Relaxed structures from a DFT study of an adlayer of NH2 on Al/Ni-terminated NiAl(110)

They can include metastable forms and reference structures, such as a clean host or a free molecule. Learned potentials proposed many of the starting structures, and made any amorphous part.

A slab (Al32H24N12Ni32), relaxed in rev-vdW-DF2 with the first 32 atoms held:
100
Lattice="9.9787 0 0 -3.3262 9.408 0 0 0 22.5" pbc="T T F"
Ni 0 0 6
Al 2.495 0 6
Ni 4.989 0 6
Al 7.484 0 6
Al -0.832 2.352 6
Ni 1.663 2.352 6
Al 4.158 2.352 6
Ni 6.652 2.352 6
Ni -1.663 4.704 6
Al 0.832 4.704 6
Ni 3.326 4.704 6
Al 5.821 4.704 6
Al -2.495 7.056 6
Ni 0 7.056 6
Al 2.495 7.056 6
Ni 4.989 7.056 6
Al 0.832 1.176 8.037
Ni 3.326 1.176 8.037
Al 5.821 1.176 8.037
Ni 8.316 1.176 8.037
Ni 0 3.528 8.037
Al 2.495 3.528 8.037
Ni 4.989 3.528 8.037
Al 7.484 3.528 8.037
Al -0.832 5.88 8.037
Ni 1.663 5.88 8.037
Al 4.158 5.88 8.037
Ni 6.653 5.88 8.037
Ni -1.663 8.232 8.037
Al 0.832 8.232 8.037
Ni 3.326 8.232 8.037
Al 5.821 8.232 8.037
Al 2.492 0.036 9.995
Al 9.142 2.321 9.995
Al 4.155 2.388 9.994
Al 0.826 4.673 9.995
Al 5.818 4.74 9.995
Al 2.49 7.026 9.995
Al -2.498 7.092 9.994
Al 4.152 9.378 9.995
Ni 4.985 0.003 10.122
Ni 6.648 2.355 10.122
Ni 8.311 4.707 10.122
Ni -0.004 7.059 10.122
Ni 9.973 0.003 10.244
Ni 1.658 2.355 10.245
Ni 3.321 4.707 10.245
Ni 4.985 7.059 10.245
Ni 8.253 1.123 11.865
Ni 3.377 1.238 11.864
Ni -0.063 3.475 11.865
Ni 5.039 3.589 11.863
Ni 1.601 5.828 11.865
Ni 6.704 5.942 11.864
Ni 3.264 8.18 11.865
Ni -1.613 8.292 11.864
Al 5.815 1.179 12.262
Al 7.478 3.532 12.261
Al -0.837 5.884 12.262
Al 0.826 8.236 12.261
Al 0.826 1.181 12.448
Al 2.488 3.533 12.448
Al 4.153 5.885 12.448
Al 5.815 8.237 12.449
N 7.268 1.074 13.604
N 4.361 1.287 13.603
N -1.048 3.426 13.604
N 6.024 3.639 13.602
N 0.616 5.778 13.604
N 7.687 5.991 13.603
N 2.279 8.13 13.603
N -0.628 8.343 13.603
N 9.973 0.006 13.839
N 1.656 2.358 13.839
N 3.32 4.71 13.839
N 4.983 7.061 13.84
H 7.338 0.176 14.082
H 4.292 2.186 14.08
H 9.002 2.528 14.082
H 5.955 4.536 14.081
H 0.686 4.88 14.082
H -2.361 6.889 14.08
H 2.349 7.233 14.081
H -0.699 9.242 14.079
H 4.245 0.552 14.305
H 7.381 1.811 14.305
H 5.912 2.902 14.304
H -0.933 4.163 14.305
H 7.574 5.255 14.306
H 0.729 6.514 14.306
H -0.742 7.608 14.306
H 2.391 8.867 14.305
H 9.268 0.437 14.446
H 0.951 2.789 14.446
H 4.022 4.28 14.45
H 2.615 5.14 14.446
H 5.686 6.631 14.45
H 4.278 7.492 14.447
H -2.63 8.984 14.45
H 2.36 1.93 14.45

A slab (Al32H26N13Ni32), relaxed in rev-vdW-DF2 with the first 32 atoms held:
103
Lattice="9.9787 0 0 -3.3262 9.408 0 0 0 22.5" pbc="T T F"
Ni 0 0 6
Al 2.495 0 6
Ni 4.989 0 6
Al 7.484 0 6
Al -0.832 2.352 6
Ni 1.663 2.352 6
Al 4.158 2.352 6
Ni 6.652 2.352 6
Ni -1.663 4.704 6
Al 0.832 4.704 6
Ni 3.326 4.704 6
Al 5.821 4.704 6
Al -2.495 7.056 6
Ni 0 7.056 6
Al 2.495 7.056 6
Ni 4.989 7.056 6
Al 0.832 1.176 8.037
Ni 3.326 1.176 8.037
Al 5.821 1.176 8.037
Ni 8.316 1.176 8.037
Ni 0 3.528 8.037
Al 2.495 3.528 8.037
Ni 4.989 3.528 8.037
Al 7.484 3.528 8.037
Al -0.832 5.88 8.037
Ni 1.663 5.88 8.037
Al 4.158 5.88 8.037
Ni 6.653 5.88 8.037
Ni -1.663 8.232 8.037
Al 0.832 8.232 8.037
Ni 3.326 8.232 8.037
Al 5.821 8.232 8.037
Ni 6.707 2.315 10.018
Al -0.778 2.397 10.002
Al 0.837 4.709 9.978
Ni 3.311 4.712 10.006
Ni -0.044 7.044 10.035
Al 7.456 7.008 10.001
Al 2.449 7.058 9.982
Al -0.841 9.391 10.013
Ni 0.033 0.005 10.148
Ni 5.031 0.063 10.089
Ni 1.723 2.362 10.138
Al 4.183 2.437 10.099
Al 5.801 4.653 10.064
Al 4.199 9.38 10.062
Ni 4.931 7.032 10.155
Ni 8.251 4.657 10.28
Ni 3.347 1.142 11.832
Ni 8.547 1.234 11.86
Ni 0.08 3.716 11.902
Ni 6.63 5.826 11.891
Ni 1.489 5.9 11.905
Ni 3.256 8.051 11.917
Ni -1.809 8.174 11.875
Al 3.948 5.735 12.12
Al 0.737 8.207 12.092
Al 6.027 1.054 12.157
Ni 2.505 3.62 12.188
Al 5.754 8.263 12.326
Al 0.983 1.324 12.378
H 5.017 3.143 12.744
Al 7.641 3.56 12.803
N 5.862 2.713 13.153
N 5.352 5.52 13.397
N 3.725 0.106 13.521
Al -0.42 5.674 13.478
N -1.447 7.302 13.62
N 3.044 9.161 13.582
N 8.301 1.942 13.658
H 5.493 4.625 13.865
H 2.825 0.346 13.98
H 3.986 9.06 13.973
H 4.453 0.53 14.1
H 9.207 1.898 14.134
H 5.675 2.528 14.148
H 5.433 6.236 14.12
H -2.376 7.268 14.08
N 2.874 3.537 14.181
H -0.902 7.968 14.183
H 2.398 8.709 14.229
N 1.154 1.149 14.275
H 7.623 1.454 14.253
H 2.701 2.533 14.346
H 3.881 3.682 14.288
N 5.734 8.19 14.261
N 8.196 4.605 14.412
H 0.91 0.263 14.719
H 1.432 6.757 14.709
H 5.949 9.071 14.731
H 4.994 7.747 14.818
H 0.945 1.901 14.949
H 7.535 5.223 14.895
N 0.841 5.965 14.997
H 8.576 3.94 15.096
Al 2.062 4.581 15.549
H 0.305 6.301 15.811
N 3.464 5.524 16.292
N 0.916 3.443 16.459
H 4.346 5.058 16.51
H 1.315 2.693 17.027
H 0.169 3.853 17.024
H 3.283 6.168 17.063

A slab (Al32H26N13Ni32), relaxed in rev-vdW-DF2 with the first 32 atoms held:
103
Lattice="9.9787 0 0 -3.3262 9.408 0 0 0 22.5" pbc="T T F"
Ni 0 0 6
Al 2.495 0 6
Ni 4.989 0 6
Al 7.484 0 6
Al -0.832 2.352 6
Ni 1.663 2.352 6
Al 4.158 2.352 6
Ni 6.652 2.352 6
Ni -1.663 4.704 6
Al 0.832 4.704 6
Ni 3.326 4.704 6
Al 5.821 4.704 6
Al -2.495 7.056 6
Ni 0 7.056 6
Al 2.495 7.056 6
Ni 4.989 7.056 6
Al 0.832 1.176 8.037
Ni 3.326 1.176 8.037
Al 5.821 1.176 8.037
Ni 8.316 1.176 8.037
Ni 0 3.528 8.037
Al 2.495 3.528 8.037
Ni 4.989 3.528 8.037
Al 7.484 3.528 8.037
Al -0.832 5.88 8.037
Ni 1.663 5.88 8.037
Al 4.158 5.88 8.037
Ni 6.653 5.88 8.037
Ni -1.663 8.232 8.037
Al 0.832 8.232 8.037
Ni 3.326 8.232 8.037
Al 5.821 8.232 8.037
Al 7.471 7.016 9.944
Al 7.536 0.022 9.977
Al -0.814 2.328 10.022
Al 4.159 2.349 10.025
Al 5.785 4.664 10.021
Al 2.529 7.033 9.964
Al -0.842 9.386 10.008
Ni 5.016 0.034 10.052
Ni 6.679 2.346 10.135
Al 0.879 4.743 10.114
Ni 3.328 4.694 10.15
Ni -0.023 7.027 10.127
Ni 5.01 7.053 10.056
Ni -3.306 9.393 10.077
Ni 1.705 2.356 10.228
Ni 8.32 4.642 10.194
Ni 6.73 5.793 11.795
Ni -1.791 8.076 11.832
Ni 3.365 8.321 11.772
Ni 8.527 0.951 11.95
Ni 3.286 1.126 11.888
Ni 5.19 3.309 11.937
Ni -0.092 3.55 11.901
Ni 1.934 6.151 12.021
Al 0.836 8.259 12.002
Al 2.552 3.657 12.297
Al -0.737 5.886 12.311
Al 0.919 1.118 12.368
Al 5.974 1.095 12.387
H 4.661 5.585 12.681
Al 7.437 3.626 12.816
Al 5.516 8.106 12.946
N 5.196 6.177 13.338
N 8.376 2.084 13.529
N 4.012 3.424 13.524
N 1.063 3.785 13.49
N 0.235 9.251 13.493
N -2.687 7.932 13.578
H 5.918 5.601 13.847
H -0.745 2.362 14.008
H 4.003 2.517 14
H 0.675 4.609 13.984
N 2.272 6.642 14.045
H -0.646 9.037 13.957
H 4.193 0.344 14.128
H 1.075 2.986 14.14
H -2.452 7.061 14.061
H 7.733 1.647 14.214
N -0.528 5.98 14.223
H 1.823 7.557 14.182
H -2.418 8.742 14.172
N 1.077 1.103 14.325
N 5.926 1.078 14.347
H 4.109 4.12 14.28
H 1.611 5.997 14.503
N 6.977 4.296 14.593
H -0.352 6.921 14.585
H -1.335 5.614 14.737
H 1.938 1.36 14.809
Al 3.991 6.643 14.762
N 4.735 8.378 14.849
H 5.79 1.94 14.88
H 6.066 3.983 14.944
H 4.139 9.212 14.904
H 5.726 0.293 14.969
H 0.306 1.141 14.994
H 7.653 4.008 15.311
H 5.487 8.487 15.537
N 4.152 5.441 16.115
H 5.024 5.297 16.621
H 3.374 5.223 16.736

A slab (Al32H26N13Ni32), relaxed in rev-vdW-DF2 with the first 32 atoms held:
103
Lattice="9.9787 0 0 -3.3262 9.408 0 0 0 22.5" pbc="T T F"
Ni 0 0 6
Al 2.495 0 6
Ni 4.989 0 6
Al 7.484 0 6
Al -0.832 2.352 6
Ni 1.663 2.352 6
Al 4.158 2.352 6
Ni 6.652 2.352 6
Ni -1.663 4.704 6
Al 0.832 4.704 6
Ni 3.326 4.704 6
Al 5.821 4.704 6
Al -2.495 7.056 6
Ni 0 7.056 6
Al 2.495 7.056 6
Ni 4.989 7.056 6
Al 0.832 1.176 8.037
Ni 3.326 1.176 8.037
Al 5.821 1.176 8.037
Ni 8.316 1.176 8.037
Ni 0 3.528 8.037
Al 2.495 3.528 8.037
Ni 4.989 3.528 8.037
Al 7.484 3.528 8.037
Al -0.832 5.88 8.037
Ni 1.663 5.88 8.037
Al 4.158 5.88 8.037
Ni 6.653 5.88 8.037
Ni -1.663 8.232 8.037
Al 0.832 8.232 8.037
Ni 3.326 8.232 8.037
Al 5.821 8.232 8.037
Ni 6.707 2.315 10.018
Al -0.778 2.397 10.002
Al 0.837 4.709 9.979
Ni 3.311 4.712 10.006
Ni -0.044 7.044 10.035
Al 7.456 7.008 10.001
Al 2.449 7.058 9.982
Al -0.841 9.391 10.012
Ni 0.033 0.005 10.148
Ni 5.031 0.063 10.089
Ni 1.722 2.362 10.138
Al 4.183 2.437 10.099
Al 5.801 4.653 10.064
Al 4.199 9.38 10.062
Ni 4.931 7.032 10.155
Ni 8.252 4.658 10.278
Ni 3.347 1.142 11.832
Ni 8.547 1.235 11.86
Ni 0.078 3.716 11.902
Ni 6.632 5.825 11.891
Ni 1.489 5.901 11.906
Ni 3.256 8.051 11.917
Ni -1.81 8.175 11.875
Al 3.948 5.736 12.119
Al 0.737 8.207 12.092
Al 6.026 1.054 12.157
Ni 2.504 3.621 12.188
Al 5.753 8.264 12.325
Al 0.983 1.326 12.38
H 5.017 3.143 12.744
Al 7.641 3.559 12.804
N 5.862 2.713 13.153
N 5.353 5.519 13.396
N 3.725 0.106 13.522
Al -0.422 5.674 13.478
N -1.449 7.302 13.62
N 3.043 9.161 13.582
N 8.3 1.942 13.659
H 5.495 4.626 13.864
H 2.825 0.346 13.981
H 3.986 9.06 13.973
H 4.453 0.529 14.1
H 9.207 1.897 14.135
H 5.674 2.527 14.148
H 5.434 6.237 14.118
H -2.378 7.269 14.079
N 2.874 3.543 14.179
H -0.904 7.968 14.183
H 2.398 8.707 14.228
N 1.153 1.152 14.277
H 7.623 1.453 14.253
H 2.702 2.539 14.348
H 3.882 3.687 14.285
N 5.733 8.189 14.26
N 8.194 4.605 14.413
H 0.912 0.267 14.724
H 1.417 6.765 14.723
H 5.952 9.069 14.73
H 4.993 7.747 14.816
H 7.534 5.223 14.895
H 0.95 1.904 14.952
N 0.833 5.965 15.002
H 8.575 3.941 15.098
Al 2.066 4.589 15.548
H 0.29 6.289 15.815
N 3.466 5.546 16.278
N 0.933 3.447 16.469
H 4.353 5.088 16.491
H 1.341 2.697 17.03
H 0.189 3.85 17.041
H 3.284 6.189 17.05

A slab (Al32H26N13Ni32), relaxed in rev-vdW-DF2 with the first 32 atoms held:
103
Lattice="9.9787 0 0 -3.3262 9.408 0 0 0 22.5" pbc="T T F"
Ni 0 0 6
Al 2.495 0 6
Ni 4.989 0 6
Al 7.484 0 6
Al -0.832 2.352 6
Ni 1.663 2.352 6
Al 4.158 2.352 6
Ni 6.652 2.352 6
Ni -1.663 4.704 6
Al 0.832 4.704 6
Ni 3.326 4.704 6
Al 5.821 4.704 6
Al -2.495 7.056 6
Ni 0 7.056 6
Al 2.495 7.056 6
Ni 4.989 7.056 6
Al 0.832 1.176 8.037
Ni 3.326 1.176 8.037
Al 5.821 1.176 8.037
Ni 8.316 1.176 8.037
Ni 0 3.528 8.037
Al 2.495 3.528 8.037
Ni 4.989 3.528 8.037
Al 7.484 3.528 8.037
Al -0.832 5.88 8.037
Ni 1.663 5.88 8.037
Al 4.158 5.88 8.037
Ni 6.653 5.88 8.037
Ni -1.663 8.232 8.037
Al 0.832 8.232 8.037
Ni 3.326 8.232 8.037
Al 5.821 8.232 8.037
Ni 9.891 0.052 10.049
Al -0.779 2.409 9.992
Ni 6.71 2.366 10.035
Al 5.679 4.643 10.005
Al 0.921 4.751 10.025
Al 2.566 6.97 10.017
Al 4.012 9.371 10.02
Al 2.456 0.032 10.054
Al 4.21 2.262 10.055
Ni 1.677 2.352 10.092
Ni -1.638 4.73 10.116
Ni -0.018 7.003 10.056
Ni 5.082 7.042 10.071
Al -2.432 7.103 10.117
Ni 3.249 4.475 10.759
Ni 1.339 8.958 10.872
Ni 8.385 1.171 11.792
Ni 6.654 5.626 11.816
Ni 0.192 3.596 11.879
Ni 3.438 8.087 11.948
Ni 3.24 1.435 12.019
Ni 5.176 3.371 12.043
Ni 1.585 6.159 11.986
Al 7.59 3.452 12.09
Al 5.802 8.247 12.079
Al 5.862 1.098 12.178
Ni -0.902 8.338 12.151
Al 0.819 1.126 12.311
Al -0.849 5.811 12.304
Al 4.104 5.781 12.608
Al 2.51 3.751 13.039
N -2.582 8.028 13.053
Al 1.32 8.425 13.265
H -2.495 7.062 13.368
N 8.133 2.251 13.481
N 5.77 5.951 13.53
N 4.551 8.372 13.601
N 0.772 3.737 13.752
N 3.091 2.117 13.862
N 1.576 6.716 13.911
H -2.565 8.627 13.886
H 4.476 9.338 13.915
H 9.028 2.369 13.95
N 5.658 3.327 13.99
N 5.579 0.468 14.14
H 5.928 6.796 14.074
N -0.289 8.62 14.137
H 7.462 1.922 14.176
H 6.563 3.737 14.245
H 0.419 4.563 14.236
H 5.813 5.174 14.185
N -1.141 5.669 14.239
N 0.502 1.041 14.297
H 3.943 2.408 14.342
H 0.612 2.892 14.326
N 3.433 4.889 14.322
H 2.73 0.143 14.386
H 5.763 2.382 14.36
H 2.454 6.535 14.384
H 4.43 7.749 14.406
H -1.464 4.734 14.505
H 0.786 6.349 14.461
H 9.574 0.646 14.552
H 2.377 1.93 14.567
H 4.85 0.877 14.732
H 4.236 4.343 14.675
H 6.292 0.091 14.766
H -1.741 6.305 14.767
H -0.647 7.904 14.766
H 1.152 0.672 14.995
H 2.779 5.054 15.087

A slab (Al32H28N14Ni32), relaxed in rev-vdW-DF2 with the first 32 atoms held:
106
Lattice="9.9787 0 0 -3.3262 9.408 0 0 0 22.5" pbc="T T F"
Ni 0 0 6
Al 2.495 0 6
Ni 4.989 0 6
Al 7.484 0 6
Al -0.832 2.352 6
Ni 1.663 2.352 6
Al 4.158 2.352 6
Ni 6.652 2.352 6
Ni -1.663 4.704 6
Al 0.832 4.704 6
Ni 3.326 4.704 6
Al 5.821 4.704 6
Al -2.495 7.056 6
Ni 0 7.056 6
Al 2.495 7.056 6
Ni 4.989 7.056 6
Al 0.832 1.176 8.037
Ni 3.326 1.176 8.037
Al 5.821 1.176 8.037
Ni 8.316 1.176 8.037
Ni 0 3.528 8.037
Al 2.495 3.528 8.037
Ni 4.989 3.528 8.037
Al 7.484 3.528 8.037
Al -0.832 5.88 8.037
Ni 1.663 5.88 8.037
Al 4.158 5.88 8.037
Ni 6.653 5.88 8.037
Ni -1.663 8.232 8.037
Al 0.832 8.232 8.037
Ni 3.326 8.232 8.037
Al 5.821 8.232 8.037
Al 0.802 4.696 9.924
Al 2.512 0.035 9.972
Ni 9.936 0.015 10.038
Ni 6.717 2.339 10.035
Ni 3.311 4.672 9.971
Al 2.478 7.096 9.988
Ni 1.65 9.4 9.966
Al 4.117 9.399 10.048
Ni 1.666 2.36 10.117
Al 4.222 2.384 10.09
Al 5.805 4.692 10.054
Ni 5.014 7.091 10.113
Al -0.781 2.377 10.158
Ni -0.043 6.996 10.176
Al -2.479 7.091 10.186
Ni 8.281 4.716 10.312
Ni 1.761 5.75 11.751
Ni 3.256 1.319 11.924
Al 4.046 5.856 11.942
Ni -1.851 8.816 11.909
Ni 5.731 1.088 12.002
Ni 8.22 1.103 11.961
Ni 0.478 3.647 11.975
Ni 6.511 5.799 12.039
Ni 3.324 8.177 12.004
Al 0.837 8.403 12.06
Al 7.151 3.31 12.183
Al 5.786 8.224 12.44
Al -0.707 5.96 12.459
H 4.69 2.979 12.948
Al 0.941 1.58 13.162
N 3.772 2.683 13.301
N 5.018 5.411 13.444
N 7.744 6.305 13.495
N 0.372 7.269 13.541
N -0.194 4.46 13.591
N 9.121 1.399 13.676
Al 2.386 3.955 13.652
H -2.224 7.289 13.754
N -1.657 9.322 13.777
H 5.051 4.489 13.873
H -1.033 3.991 13.989
N 3.118 7.938 13.969
H 3.969 2.113 14.139
H 8.689 2.228 14.091
N 7.109 3.442 14.057
H 5.174 6.141 14.149
H 1.04 6.737 14.115
H 2.573 0.099 14.245
H 2.536 7.152 14.247
H -0.311 7.678 14.184
H 9.026 0.627 14.332
H 7.677 5.739 14.344
H 4.057 7.723 14.332
Al 5.925 0.282 14.369
H 0.352 4.842 14.372
N 5.8 8.065 14.44
H 6.743 4.268 14.525
H -2.353 9 14.468
N 1.565 2.561 14.749
H 6.882 2.635 14.654
N 2.426 5.225 15.048
H 6.408 7.441 14.966
H 5.272 8.607 15.135
H 3.283 5.746 15.227
N 4.288 0.365 15.339
H 2.212 2.017 15.329
H 0.771 2.833 15.33
N 7.019 0.941 15.73
H 0.693 8.859 15.718
H 7.947 1.344 15.807
H 2.116 4.853 15.95
H 4.373 0.975 16.159
H 6.609 0.907 16.662

A slab (Al32H28N14Ni32), relaxed in rev-vdW-DF2 with the first 32 atoms held:
106
Lattice="9.9787 0 0 -3.3262 9.408 0 0 0 22.5" pbc="T T F"
Ni 0 0 6
Al 2.495 0 6
Ni 4.989 0 6
Al 7.484 0 6
Al -0.832 2.352 6
Ni 1.663 2.352 6
Al 4.158 2.352 6
Ni 6.652 2.352 6
Ni -1.663 4.704 6
Al 0.832 4.704 6
Ni 3.326 4.704 6
Al 5.821 4.704 6
Al -2.495 7.056 6
Ni 0 7.056 6
Al 2.495 7.056 6
Ni 4.989 7.056 6
Al 0.832 1.176 8.037
Ni 3.326 1.176 8.037
Al 5.821 1.176 8.037
Ni 8.316 1.176 8.037
Ni 0 3.528 8.037
Al 2.495 3.528 8.037
Ni 4.989 3.528 8.037
Al 7.484 3.528 8.037
Al -0.832 5.88 8.037
Ni 1.663 5.88 8.037
Al 4.158 5.88 8.037
Ni 6.653 5.88 8.037
Ni -1.663 8.232 8.037
Al 0.832 8.232 8.037
Ni 3.326 8.232 8.037
Al 5.821 8.232 8.037
Ni 6.737 2.397 9.874
Al 7.398 0.062 10.033
Ni 1.703 2.344 9.999
Al 4.273 2.394 10.039
Al 5.769 4.736 10.024
Ni -0.03 6.995 10.042
Al -2.472 7.104 10.043
Al -0.741 2.342 10.126
Al 0.803 4.676 10.111
Ni -1.648 4.752 10.095
Al 2.45 7.012 10.06
Ni 1.53 9.305 10.146
Al -0.937 9.359 10.068
Ni 6.571 9.391 10.071
Ni 3.298 4.66 10.245
Ni 5.012 7.092 10.15
Ni 3.286 1.263 11.724
Ni 5.743 1.369 11.877
Al 7.323 3.466 11.897
Ni 6.683 5.943 11.851
Ni 3.27 8.262 11.865
Ni 0.856 1.201 12.014
Ni 8.244 1.167 11.968
Ni 1.762 5.747 12.017
Ni -0.243 3.668 12.14
Al 4.158 5.979 12.233
Al 5.816 8.341 12.232
Al 2.283 3.332 12.283
Al -0.525 6.137 12.745
H -1.167 8.564 12.674
H 5.071 3.599 12.783
Al 1.214 8.961 12.849
N 5.884 3.028 13.033
N -0.45 8.038 13.204
N 7.73 5.966 13.546
N 1.07 5.976 13.908
N 0.939 0.878 13.966
N 7.919 1.153 13.97
H 7.385 6.806 14.046
H 7.668 0.175 14.132
H 5.895 2.997 14.074
H 7.454 5.169 14.121
N 4.323 5.496 14.078
N 5.967 8.036 14.118
H 7.097 1.705 14.222
N -0.581 3.566 14.169
H -0.729 8.117 14.192
H -2.516 9.282 14.151
N 2.965 3.055 14.257
H 3.489 3.985 14.316
H 5.472 7.169 14.34
H 1.847 1.106 14.37
H 8.426 3.815 14.384
H 1.481 5.181 14.398
H 1.457 6.807 14.363
H 5.226 5.266 14.5
H -0.06 4.284 14.684
H 3.806 6.099 14.725
N 4.775 0.141 14.778
Al -0.477 1.793 14.763
H 2.115 3.197 14.825
H 5.756 8.677 14.884
H 5.787 0.166 14.954
Al 3.997 1.844 15.405
H 1.067 8.865 15.447
N 5.524 2.776 15.931
H 5.365 3.672 16.396
H 6.203 2.272 16.506
N 2.777 1.22 16.599
N -0.36 1.774 16.592
H 1.863 1.645 16.778
H -0.162 0.927 17.125
H 9.058 2.391 17.179
H 3.069 0.724 17.44

A slab (Al32H28N14Ni32), relaxed in rev-vdW-DF2 with the first 32 atoms held:
106
Lattice="9.9787 0 0 -3.3262 9.408 0 0 0 22.5" pbc="T T F"
Ni 0 0 6
Al 2.495 0 6
Ni 4.989 0 6
Al 7.484 0 6
Al -0.832 2.352 6
Ni 1.663 2.352 6
Al 4.158 2.352 6
Ni 6.652 2.352 6
Ni -1.663 4.704 6
Al 0.832 4.704 6
Ni 3.326 4.704 6
Al 5.821 4.704 6
Al -2.495 7.056 6
Ni 0 7.056 6
Al 2.495 7.056 6
Ni 4.989 7.056 6
Al 0.832 1.176 8.037
Ni 3.326 1.176 8.037
Al 5.821 1.176 8.037
Ni 8.316 1.176 8.037
Ni 0 3.528 8.037
Al 2.495 3.528 8.037
Ni 4.989 3.528 8.037
Al 7.484 3.528 8.037
Al -0.832 5.88 8.037
Ni 1.663 5.88 8.037
Al 4.158 5.88 8.037
Ni 6.653 5.88 8.037
Ni -1.663 8.232 8.037
Al 0.832 8.232 8.037
Ni 3.326 8.232 8.037
Al 5.821 8.232 8.037
Ni 5.016 0.032 9.987
Al 4.133 2.301 9.998
Ni 6.733 2.279 9.975
Al 0.761 4.681 9.977
Ni 3.291 4.806 10.015
Ni 4.954 7.026 10.003
Al -2.466 7.118 9.955
Al 2.473 0.045 10.103
Ni 1.65 2.372 10.064
Al 5.711 4.567 10.121
Ni 8.202 4.668 10.124
Ni 0.08 7.082 10.117
Al 2.497 7.145 10.077
Al 4.224 9.387 10.125
Al -0.801 2.307 10.166
Ni 6.636 9.385 10.376
Ni 6.567 5.992 11.706
Al 2.667 3.503 11.896
Ni 1.603 5.746 11.878
Ni -1.611 8.138 11.93
Ni 3.82 0.58 12.048
Ni 5.513 2.302 11.97
Ni 0.024 3.618 12.046
Al -0.866 5.825 12.016
Ni 2.894 8.801 12.036
Ni 7.95 1.433 12.137
Al 3.855 6.563 12.288
Al 7.338 3.775 12.363
Al 0.788 7.81 12.733
Al 9.833 0.055 12.864
H 1.768 1.559 12.902
H 4.702 4.247 13.04
N 4.191 3.362 13.083
N 5.428 6.303 13.255
N -1.582 6.839 13.486
N 2.667 5.72 13.586
N 1.225 1.147 13.678
H 7.434 6.599 13.731
H 5.614 7.172 13.818
H 5.472 5.545 13.946
N 3.939 0.751 14.043
Al 5.824 1.072 14.016
H 3.052 4.891 14.04
N 3.284 8.742 13.977
H 1.834 0.456 14.114
H 4.191 3.126 14.084
N 0.202 3.909 14.082
N 8.46 1.658 14.185
N 7.181 4.115 14.235
H 1.018 4.521 14.177
H 4.281 8.612 14.195
H 7.989 2.594 14.34
H 2.222 6.308 14.299
H -1.061 7.2 14.297
H 3.401 1.561 14.357
H -0.621 4.433 14.4
H 2.785 8.031 14.516
N 6.213 8.582 14.582
H 0.271 9.373 14.608
H 7.451 4.996 14.672
N 0.74 7.497 14.702
Al 0.199 2.202 14.812
H 6.453 3.67 14.809
H 8.017 1.022 14.854
H 7.022 8.051 14.908
H 0.508 6.574 15.074
H 5.884 9.091 15.405
H 1.152 8.024 15.475
N 5.886 1.922 15.672
H 6.699 2.164 16.238
H 5.114 1.709 16.304
N 0.614 2.029 16.563
H 0.882 1.165 17.028
H 0.446 2.743 17.267

A slab (Al32H28N14Ni32), relaxed in rev-vdW-DF2 with the first 32 atoms held:
106
Lattice="9.9787 0 0 -3.3262 9.408 0 0 0 22.5" pbc="T T F"
Ni 0 0 6
Al 2.495 0 6
Ni 4.989 0 6
Al 7.484 0 6
Al -0.832 2.352 6
Ni 1.663 2.352 6
Al 4.158 2.352 6
Ni 6.652 2.352 6
Ni -1.663 4.704 6
Al 0.832 4.704 6
Ni 3.326 4.704 6
Al 5.821 4.704 6
Al -2.495 7.056 6
Ni 0 7.056 6
Al 2.495 7.056 6
Ni 4.989 7.056 6
Al 0.832 1.176 8.037
Ni 3.326 1.176 8.037
Al 5.821 1.176 8.037
Ni 8.316 1.176 8.037
Ni 0 3.528 8.037
Al 2.495 3.528 8.037
Ni 4.989 3.528 8.037
Al 7.484 3.528 8.037
Al -0.832 5.88 8.037
Ni 1.663 5.88 8.037
Al 4.158 5.88 8.037
Ni 6.653 5.88 8.037
Ni -1.663 8.232 8.037
Al 0.832 8.232 8.037
Ni 3.326 8.232 8.037
Al 5.821 8.232 8.037
Ni 4.956 0.027 10.044
Al -0.775 2.324 10.012
Ni 6.683 2.37 9.983
Ni 3.279 4.703 10.003
Al 5.776 4.671 10.045
Ni 0.033 7.05 9.992
Al 2.556 7.12 9.983
Ni 6.642 9.399 10.027
Al 7.417 0.028 10.068
Ni 1.713 2.329 10.11
Al 0.783 4.646 10.073
Ni 8.277 4.667 10.069
Al -2.431 7.035 10.079
Ni 5.081 7.122 10.137
Al -0.905 9.365 10.114
Al 4.186 2.396 10.241
Ni 1.733 5.888 11.772
Ni 8.324 1.225 11.884
Ni 6.664 5.759 11.901
Ni 3.245 1.026 11.971
Ni 5.792 1.371 12.018
Ni -0.023 3.38 12.019
Al 4.089 5.877 11.972
Al 0.939 8.141 12.019
Ni 3.385 8.243 12.04
Ni 0.805 1.106 12.11
Al 5.912 8.372 12.141
Al 7.495 3.43 12.204
H -1.621 7.324 12.747
Al -0.119 5.48 13.079
N -1.813 6.377 13.091
N 5.247 5.379 13.353
N 0.022 9.025 13.439
H 5.15 4.429 13.709
H -0.936 8.761 13.675
N 5.342 1.717 13.924
H 2.673 4.056 13.918
H -2.225 6.505 14.022
N 6.164 8.179 14.037
N 0.885 1.499 14.058
H 4.327 1.74 14.083
H 5.658 2.672 14.079
H 5.405 6.032 14.13
N 3.343 8.164 14.075
H 1.688 2.114 14.274
Al -0.773 2.472 14.322
N 7.601 3.648 14.282
H 2.699 7.405 14.318
H 4.287 7.83 14.334
H 0.49 9.205 14.342
H 7.78 4.647 14.392
H 7.12 8.079 14.385
H 5.88 9.098 14.377
H 1.057 0.633 14.582
Al 6.27 0.392 14.891
N 2.721 3.884 14.931
H 6.861 3.454 14.974
N 0.293 5.924 15.036
H 0.725 6.859 15.024
H 3.665 4.137 15.228
N 7.989 1.171 15.414
H -0.578 6.076 15.565
H 8.516 0.415 15.874
Al 1.373 4.615 15.934
N -0.036 3.287 16.044
H 7.757 1.786 16.208
N 1.783 9.356 16.243
H 0.354 2.499 16.578
H -0.8 3.649 16.629
H 4.558 0.631 16.76
H 1.926 8.537 16.836
N 1.973 5.252 17.528
H 2.86 4.976 17.944
H 1.394 5.665 18.255
